Relaxed structures: amorphous Ta80Hf13Sc7 oxide

A learned potential made each cell by melting and quenching, and DFT then relaxed it at 0 K.

A cell of the glass, with its volume free (Hf4O71Sc2Ta24), relaxed in r2SCAN+rVV10:
101
Lattice="11.2957 0 0 0 11.2957 0 0 0 11.2957" pbc="T T T"
O 1.372 2.04 0.149
O 8.378 3.182 0.065
O 10.358 0.635 0.479
Hf 8.484 1.229 0.64
O 11.084 4.903 0.599
Sc 9.162 5.035 0.57
O 4.958 5.535 0.572
Ta 4.104 7.251 0.65
O 4.393 10.547 0.718
Ta 0.942 7.948 0.801
O 10.384 7.627 0.912
Ta 8.673 8.714 0.991
O 2.282 6.341 1.203
O 3.958 1.984 1.269
O 6.703 0.851 1.419
O 1.657 0.111 1.58
O 1.757 3.774 1.799
O 7.033 8.415 1.796
Ta 4.986 0.458 1.935
Ta 2.225 1.82 2.104
O 4.355 8.186 2.179
O 1.506 8.751 2.333
O 8.915 2.024 2.527
O 8.779 4.882 2.484
O 9.307 9.543 2.493
Ta 2.146 5.351 2.985
O 0.358 6.333 2.995
O 6.398 3.417 3.234
O 5.432 10.423 3.273
O 3.598 0.963 3.388
O 3.798 4.48 3.414
O 5.902 6.53 3.397
Ta 5.883 8.59 3.446
Ta 8.303 3.423 3.532
O 1.273 1.984 3.807
O 2.746 6.892 3.935
Ta 5.527 4.921 4.113
Ta 1.553 8.426 4.242
O 9.473 7.219 4.349
O 7.482 8.925 4.371
O 11.236 9.383 4.356
O 1.186 4.576 4.547
Ta 10.697 5.921 4.592
Ta 9.313 9.36 4.606
O 9.812 4.133 4.792
O 2.642 9.747 4.862
O 7.403 4.913 4.979
O 9.089 11.245 4.96
O 5.05 8.49 5.213
Hf 3.194 0.398 5.282
O 8.1 2.496 5.444
Ta 1.161 2.905 5.557
O 0.625 7.147 5.578
O 2.871 2.373 5.898
O 4.993 5.208 5.914
O 11.057 1.645 6.041
O 4.792 11.143 6.17
Ta 9.269 1.244 6.31
O 9.506 8.931 6.424
Ta 8.431 4.458 6.494
O 10.102 5.594 6.72
O 1.848 0.125 6.779
Ta 5.158 9.377 6.864
O 0.726 3.919 7.168
Sc 10.77 7.752 7.237
O 7.707 6.2 7.388
O 6.844 9.851 7.401
O 9.269 3.023 7.648
O 6.879 3.896 7.588
Ta 5.692 5.737 7.609
O 8.767 0.167 7.749
O 5.299 7.537 7.694
O 0.894 8.857 8.01
O 3.654 9.648 8.157
Ta 1.677 10.479 8.33
Ta 10.956 4.68 8.557
O 4.237 5.036 8.605
O 10.151 6.777 8.916
Ta 7.683 10.519 9.125
O 0.262 0.14 9.197
O 8.137 8.598 9.176
Ta 8.243 6.725 9.323
Hf 7.796 3.079 9.375
O 9.034 4.781 9.502
O 1.056 5.38 9.568
O 6.503 5.612 9.556
O 5.915 10.698 9.628
O 11.17 3.2 9.743
O 8.005 1.127 9.869
O 5.888 2.947 10.077
O 2.537 10.962 10.063
Hf 4.207 9.772 10.2
Ta 4.822 4.43 10.307
O 3.065 3.971 10.689
O 5.199 8.077 10.682
Ta 1.145 3.953 11.038
O 2.69 8.246 10.979
Ta 0.713 0.166 11.112
O 8.357 10.222 11.123
O 8.264 6.827 11.241
O 0.486 9.545 11.219

A cell of the glass, with its volume free (Hf4O71Sc2Ta24), relaxed in r2SCAN+rVV10:
101
Lattice="11.3234 0 0 0 11.3234 0 0 0 11.3234" pbc="T T T"
O 1.301 9.219 0.188
O 1.172 6.471 0.514
O 11.238 1.587 0.574
O 5.935 9.94 0.67
O 10.189 9.354 1.136
O 6.106 4.226 1.264
Ta 10.508 0.085 1.416
Ta 0.406 7.953 1.365
Ta 1.28 3.056 1.523
O 9.018 3.391 1.597
Hf 7.021 2.584 1.668
Ta 5.939 6.088 1.689
O 5.438 1.307 1.792
O 10.234 6.817 1.96
O 2.333 1.651 2.24
O 9.205 0.877 2.377
O 2.027 4.435 2.492
O 4.28 5.692 2.508
O 7.622 6.051 2.519
O 5.526 7.879 2.549
Ta 5.434 9.706 2.476
O 11.205 2.945 2.732
O 3.836 10.61 2.778
O 0.43 11.115 2.835
O 1.251 8.159 2.925
Ta 4.049 1.311 3.016
Ta 9.297 6.227 3.482
O 7.577 2.527 3.561
Ta 9.491 2.642 3.592
O 4.084 3.127 3.575
O 6.64 10.402 3.677
Ta 3.379 4.888 3.967
O 9.456 4.481 4.16
O 10.9 6.738 4.49
O 8.409 7.464 4.625
O 9.921 10.325 4.639
O 4.896 0.933 4.684
O 2.61 6.606 4.683
O 10.441 1.576 4.8
Ta 0.341 11.208 4.759
Ta 1.11 7.665 4.937
O 1.286 9.591 5.093
O 4.824 5.212 5.172
O 1.89 1.063 5.357
O 2.234 3.965 5.475
O 4.727 9.611 5.542
Ta 6.029 11.012 5.538
O 7.81 0.513 5.789
Ta 9.095 10.545 6.328
O 7.539 5.589 6.367
O 6 7.447 6.415
Ta 7.923 7.552 6.449
O 7.378 9.51 6.402
Ta 2.043 2.498 6.553
O 9.667 8.646 6.733
O 11.034 11.133 6.72
Ta 5.715 5.453 6.845
O 0.822 7.374 6.772
O 5.598 3.515 7.073
Hf 4.273 8.444 7.074
O 5.377 0.432 7.212
O 0.468 2.309 7.48
O 4.054 6.497 7.644
O 3.337 2.343 7.987
O 2.732 9.245 8.038
Ta 5.616 2.039 8.217
O 8.638 7.055 8.232
Hf 10.764 7.564 8.168
O 9.125 11.258 8.258
O 7.476 2.043 8.421
Hf 11.037 0.765 8.503
O 5.472 8.803 8.665
O 1.689 4.311 8.825
O 6.126 5.693 8.796
O 10.744 5.866 9.252
O 1.384 7.493 9.399
O 1.068 11.05 9.43
O 10.432 9.02 9.501
O 9.835 1.974 9.633
O 6.014 0.513 9.74
Ta 7.993 0.714 9.747
Ta 3.205 3.509 9.744
Sc 4.582 6.743 9.705
O 5.038 3.005 9.798
Sc 7.764 6.122 9.854
Ta 2.259 9.581 9.853
O 7.526 9.984 9.951
Ta 1.089 5.726 10.058
O 3.665 10.924 10.101
Ta 5.324 9.988 10.18
O 8.699 4.488 10.381
O 3.309 5.324 10.398
O 3.903 8.538 10.576
Ta 9.114 9.2 10.763
Ta 9.734 3.219 11.141
O 8.509 7.523 11.117
O 9.382 11.188 11.055
O 7.871 1.931 11.232
O 2.414 2.711 11.155
O 6.001 6.651 11.216
O 0.129 4.12 11.31

A cell of the glass, with its volume free (Hf4O71Sc2Ta24), relaxed in r2SCAN+rVV10:
101
Lattice="11.0433 0 0 0 11.0433 0 0 0 11.0433" pbc="T T T"
Ta 0.363 9.415 0.005
O 1.958 4.966 0.121
O 6.59 2.401 0.181
O 9.63 8.666 0.2
O 3.991 3.317 0.252
Hf 4.158 5.434 0.482
O 2.091 10.226 0.474
O 8.931 4.058 0.552
O 10.438 6.163 0.673
O 4.28 0.915 1.205
Ta 8.404 2.507 1.318
O 4.173 9.444 1.307
O 5.084 6.973 1.415
Ta 1.122 5.97 1.472
O 1.54 7.851 1.46
O 1.851 2.472 1.599
Ta 5.184 2.479 1.579
Ta 8.791 7.099 1.593
O 7.35 8.449 1.573
O 9.878 1.624 2.042
O 5.276 4.431 2.018
O 0.329 10.163 2.063
O 6.883 1.271 2.325
O 3.041 5.579 2.357
Ta 5.614 8.416 2.406
Ta 2.391 9.448 2.404
Hf 0.698 1.293 2.635
O 8.125 5.913 2.812
O 10.053 7.831 2.751
O 7.8 3.385 2.948
O 0.494 4.962 2.877
O 2.558 0.164 3.107
O 4.383 2.604 3.409
O 8.592 10.162 3.409
O 3.661 8.424 3.51
O 5.673 10.226 3.559
Ta 4.159 4.642 3.696
Ta 7.196 0.239 3.889
O 6.173 7.573 3.948
Hf 10.388 9.416 3.923
O 0.619 2.635 4.157
O 1.438 8.972 4.154
Ta 8 4.595 4.395
Sc 4.034 0.688 4.506
O 0.125 0.23 4.558
O 9.812 4.405 4.633
O 5.894 4.839 4.592
O 2.624 4.182 4.667
Ta 0.711 4.66 4.767
O 1.545 6.496 4.777
O 4.074 6.388 4.949
O 5.861 1.266 5.189
Ta 2.727 7.828 5.208
O 8.235 0.65 5.504
O 7.81 6.174 5.607
O 9.967 8.316 5.567
Ta 6.01 6.666 5.671
O 2.652 1.292 5.803
Ta 0.859 1.512 5.81
O 3.983 10.082 5.844
O 7.645 3.344 5.899
O 0.79 3.451 6.448
O 10.996 5.7 6.401
O 6.204 8.425 6.458
Ta 7.105 1.738 6.642
O 3.689 7.871 7.024
O 1.269 8.233 6.973
Ta 10.618 7.48 7.078
Ta 4.983 9.587 7.315
O 5.565 5.891 7.421
O 0.174 1.007 7.458
O 6.117 11.028 7.593
O 8.449 1.298 8.086
Ta 0.706 4.597 8.052
O 2.152 5.941 8.071
O 9.365 8.364 8.288
O 6.262 2.396 8.351
O 8.025 5.228 8.555
Ta 2.708 7.595 8.727
O 10.731 6.147 8.77
O 10.312 3.594 8.874
O 1.959 3.522 8.983
Ta 6.488 6.063 9.049
O 3.822 9.513 9.017
Hf 10.235 1.482 9.147
O 6.532 8.038 9.115
Ta 7.034 1.195 9.6
O 7.911 10.385 9.701
O 1.232 8.279 9.77
Ta 8.268 8.622 9.759
O 10.839 10.679 9.91
O 2.964 1.127 10.015
Sc 9.404 5.175 10.004
O 3.78 6.867 10.03
O 5.644 0.057 10.245
O 5.741 5.036 10.358
O 8.724 1.534 10.587
O 0.387 2.08 10.637
Ta 2.133 2.713 10.729
O 8.09 6.744 10.669
Ta 3.9 10.707 10.756

A cell of the glass, with its volume free (Hf4O71Sc2Ta24), relaxed in r2SCAN+rVV10:
101
Lattice="10.8696 0 0 0 10.8696 0 0 0 10.8696" pbc="T T T"
O 4.097 1.627 0
O 10.266 3.001 0.099
Ta 9.548 9.212 0.235
O 6.805 5.961 0.389
O 1.282 5.147 0.451
O 1.116 1.002 0.573
O 7.816 8.617 0.666
O 9.446 0.278 0.833
Ta 10.304 4.97 1.072
Ta 6.933 4.176 1.272
Ta 2.843 4.658 1.32
Ta 6.384 7.424 1.439
O 0.196 9.165 1.436
Ta 1.768 10.365 1.418
Ta 7.539 0.53 1.553
O 8.04 2.336 1.721
O 5.368 3.295 1.837
Ta 4.259 1.719 1.931
Hf 10.487 1.832 1.879
O 2.697 2.927 2.019
O 5.78 0.561 2.127
O 8.564 4.884 2.108
O 10.611 6.624 2.052
O 3.315 0.029 2.395
O 0.026 3.703 2.406
O 6.086 5.68 2.62
O 4.951 7.909 2.637
O 3.149 5.88 2.673
O 2.24 8.638 2.692
O 8.117 10.194 2.944
O 0.674 0.444 2.959
O 7.69 7.549 2.973
Ta 0.602 7.887 3.165
O 9.526 1.647 3.898
Sc 3.899 9.403 3.928
O 4.483 1.8 3.955
Sc 7.772 5.53 4.037
Ta 4.636 6.338 3.969
O 10.237 9.06 3.969
O 7.004 3.523 4.17
O 6.11 9.697 4.343
Ta 8.019 8.855 4.373
O 4.448 4.497 4.478
O 0.91 6.763 4.644
Hf 10.759 0.131 4.807
O 3.798 7.671 4.916
O 1.901 9.93 4.876
O 9.081 6.847 5.01
Ta 5.272 2.966 5.138
Ta 8.417 2.446 5.24
O 9.261 4.235 5.204
O 6.248 6.28 5.174
O 6.844 1.186 5.287
O 1.134 4.296 5.617
Ta 10.547 5.669 5.634
O 8.886 10.169 5.597
O 1.439 1.442 5.789
O 4.163 10.342 5.902
O 7.044 8.541 6.111
Ta 6.111 10.481 6.171
O 3.776 2.943 6.334
O 9.373 1.481 6.522
Ta 2.286 10.587 6.599
O 6.696 3.324 6.666
Ta 1.937 3.086 6.758
O 0.341 10.292 6.75
O 4.39 6.076 7.149
Hf 6.266 6.907 7.226
O 5.406 1.026 7.402
O 10.677 5.974 7.413
O 7.944 5.501 7.644
O 9.655 8.427 7.585
Ta 9.395 10.216 7.601
O 7.321 10.376 7.768
O 2.709 1.226 8.044
O 0.43 3.064 8.036
O 2.602 9.312 7.99
O 5.322 8.552 8.129
O 2.574 4.184 8.273
Ta 6.957 3.971 8.459
O 8.518 2.815 8.599
Hf 9.322 6.715 8.749
O 5.044 3.279 8.752
Ta 3.982 5.271 8.814
O 10.433 0.489 8.917
Ta 4.371 1.451 8.926
O 5.93 5.579 8.929
O 7.505 7.712 8.901
Ta 10.164 2.287 9.212
Ta 3.705 8.767 9.427
O 4.852 10.48 9.416
O 3.255 6.954 9.46
Ta 6.718 9.409 9.508
O 8.743 9.85 9.491
O 10.329 7.875 10.125
O 9.462 5.377 10.274
O 7.008 3.554 10.412
O 6.932 0.119 10.684
O 4.055 4.85 10.822
O 5.437 8.386 10.767
O 2.639 9.499 10.812

A cell of the glass, with its volume free (Hf4O71Sc2Ta24), relaxed in r2SCAN+rVV10:
101
Lattice="10.9729 0 0 0 10.9729 0 0 0 10.9729" pbc="T T T"
Ta 3.696 2.818 0.224
O 9.299 7.75 0.23
O 10.97 2.683 0.441
O 3.827 9.757 0.449
O 0.13 6.053 0.48
Ta 0.537 7.85 0.603
O 6.392 5.324 0.829
O 6.443 8.794 0.818
O 8.643 4.399 1.047
Ta 7.296 3.14 1.078
O 4.787 1.431 1.204
O 2.391 1.553 1.221
O 2.486 3.974 1.189
Ta 8.469 9.193 1.218
O 10.474 9.657 1.233
Ta 6.001 7.033 1.662
Ta 3.623 0.02 1.797
Ta 1.076 2.982 2.044
O 7.95 1.863 2.33
O 7.835 7.589 2.333
O 6.026 3.446 2.525
O 0.919 7.973 2.518
O 4.495 7.546 2.614
O 1.907 10.439 2.556
O 10.931 4.396 2.714
O 0.02 1.421 2.804
Ta 0.093 10.545 2.838
O 8.67 10.321 2.881
O 4.507 10.175 3.221
O 6.383 6.006 3.425
O 2.136 2.999 3.701
Ta 7.954 0.861 3.988
Ta 6.358 4.238 4.165
O 9.948 7.064 4.306
Ta 4.726 8.547 4.348
O 8.487 4.995 4.359
Hf 7.957 7.034 4.403
O 6.555 8.507 4.363
Ta 10.486 5.015 4.454
O 1.219 6.013 4.497
Ta 0.885 7.892 4.501
O 10.912 9.648 4.453
O 4.52 4.209 4.595
O 6.547 0.114 4.902
O 4.056 1.262 4.867
O 7.189 2.602 4.897
O 10.75 3.191 4.996
O 2.563 8.718 5.02
O 9.355 0.959 5.156
Ta 3.084 2.931 5.291
O 4.457 7.064 5.477
O 4.77 9.616 6.076
O 6.449 4.762 6.156
Ta 5.144 0.611 6.265
O 1.765 1.888 6.293
Ta 10.481 2.026 6.44
O 2.748 4.362 6.488
O 10.699 5.179 6.488
Sc 4.403 5.424 6.467
O 7.867 7.205 6.471
O 0.473 7.861 6.5
O 4.947 2.624 6.695
O 0.022 0.247 7.006
Ta 6.923 3.068 7.001
O 8.832 2.802 7.078
Hf 3.054 9.01 7.092
O 3.718 0.214 7.518
O 6.705 1.106 7.461
Ta 0.532 6.33 7.644
O 2.537 7.03 7.611
O 9.18 9.186 8.106
O 1.68 9.993 8.107
Hf 1.99 1.137 8.203
O 0.299 2.588 8.184
Ta 8.141 7.631 8.227
O 4.881 5.97 8.4
O 6.694 3.888 8.662
O 9.919 6.699 8.689
Ta 10.731 10.195 8.68
O 9.333 0.688 8.892
O 3.913 8.477 8.924
O 6.666 8.597 8.899
O 1.524 5.548 9.147
Sc 7.388 0.623 9.437
O 9.69 4.096 9.463
Ta 3.148 6.517 9.502
O 3.072 2.164 9.591
O 7.556 6.201 9.57
O 0.609 0.678 9.737
Ta 10.131 2.305 9.8
O 5.568 10.885 9.759
Ta 5.825 5.118 9.894
O 0.301 8.815 9.889
Ta 5.239 9.131 10.153
O 3.883 4.779 10.264
O 8.165 2.177 10.535
Hf 9.359 5.652 10.596
O 5.687 3.241 10.797
O 5.034 7.039 10.76
O 2.308 7.452 10.929
O 8.128 10.395 10.879

A cell of the glass, with its volume free (Hf4O71Sc2Ta24), relaxed in r2SCAN+rVV10:
101
Lattice="11.4153 0 0 0 11.4153 0 0 0 11.4153" pbc="T T T"
O 3.906 2.128 0.104
O 2.268 9.941 0.111
Ta 3.413 0.029 0.458
O 6.63 1.687 0.506
O 8.31 10.823 0.458
Ta 11.255 0.529 0.622
O 8.661 5.424 0.623
O 4.914 9.894 0.595
O 1.662 0.953 0.67
O 5.424 4.289 0.928
O 10.785 10.191 1.027
O 6.567 7.473 1.357
O 9.389 8.107 1.424
Ta 5.127 6.028 1.527
Ta 5.12 2.428 1.689
O 3.289 6.021 1.817
Ta 8.332 6.51 1.921
O 4.355 0.656 2.005
O 10.664 1.331 2.212
Sc 11.284 8.748 2.45
O 3.892 3.255 2.847
O 1.341 10.194 2.829
O 6.849 5.547 2.883
O 6.491 2.357 3.048
O 10.785 3.802 3.308
O 9.681 6.221 3.306
O 0.893 7.022 3.275
O 4.897 6.901 3.507
O 1.526 1.736 3.729
Hf 2.863 6.347 3.742
O 10.219 9.298 3.898
O 1.738 4.7 3.988
Ta 11.285 5.486 3.999
Ta 10.747 2.039 4.061
Ta 1.704 11.238 4.29
O 3.581 11.098 4.441
O 8.89 2.019 4.543
Hf 2.974 3.025 4.557
Ta 6.067 5.775 4.695
O 11.131 0.207 4.778
Ta 7.013 2.156 4.839
O 4.151 4.996 4.918
O 6.516 0.318 4.989
O 6.68 4.086 5.069
O 4.679 2.068 5.246
O 7.697 6.661 5.441
O 1.299 9.786 5.557
O 11.405 2.78 5.726
O 2.598 7.087 5.671
Ta 10.551 9.841 5.659
Ta 4.804 0.201 5.841
O 11.172 5.569 5.859
O 2.11 1.19 6.138
O 10.824 8.076 6.24
O 8.78 10.07 6.282
O 2.436 3.893 6.486
O 5.566 6.334 6.617
O 3.907 9.889 6.676
O 7.005 2.361 6.865
Hf 3.637 5.643 6.924
Hf 2.341 8.672 6.978
Ta 1.288 2.485 7.141
O 6.102 10.577 7.204
Ta 7.521 6.673 7.318
O 11.167 10.778 7.387
Ta 11.142 6.614 7.494
O 4.385 0.83 7.601
O 8.811 0.647 7.912
O 9.351 6.33 7.937
Ta 7.84 10.395 7.934
O 7.505 8.38 7.953
O 3.258 7.189 8.118
O 11.226 2.061 8.332
O 0.767 8.18 8.274
O 7.083 5.094 8.359
O 0.953 5.548 8.414
Ta 6.938 3.224 8.502
Ta 4.448 10.559 8.558
O 3.864 4.712 8.678
Ta 10.524 0.384 8.772
O 2.32 2.303 8.825
O 2.612 9.802 8.771
O 5.405 2.815 9.383
O 5.274 9.025 9.394
O 9.197 10.16 9.401
O 6.781 11.363 9.523
O 8.15 2.559 9.708
Sc 2.54 6.069 9.763
Ta 3.519 3.174 9.908
O 4.009 0.136 10.104
Ta 1.233 9.112 10.103
O 0.34 11.012 10.105
O 10.833 8.497 10.51
O 7.638 8.43 10.702
Ta 7.799 0.909 10.79
O 9.909 1.155 10.78
O 2.543 4.41 10.846
O 1.837 7.532 10.822
O 4.733 6.875 11.193
Ta 5.751 8.509 11.157
Ta 9.247 9.246 11.238
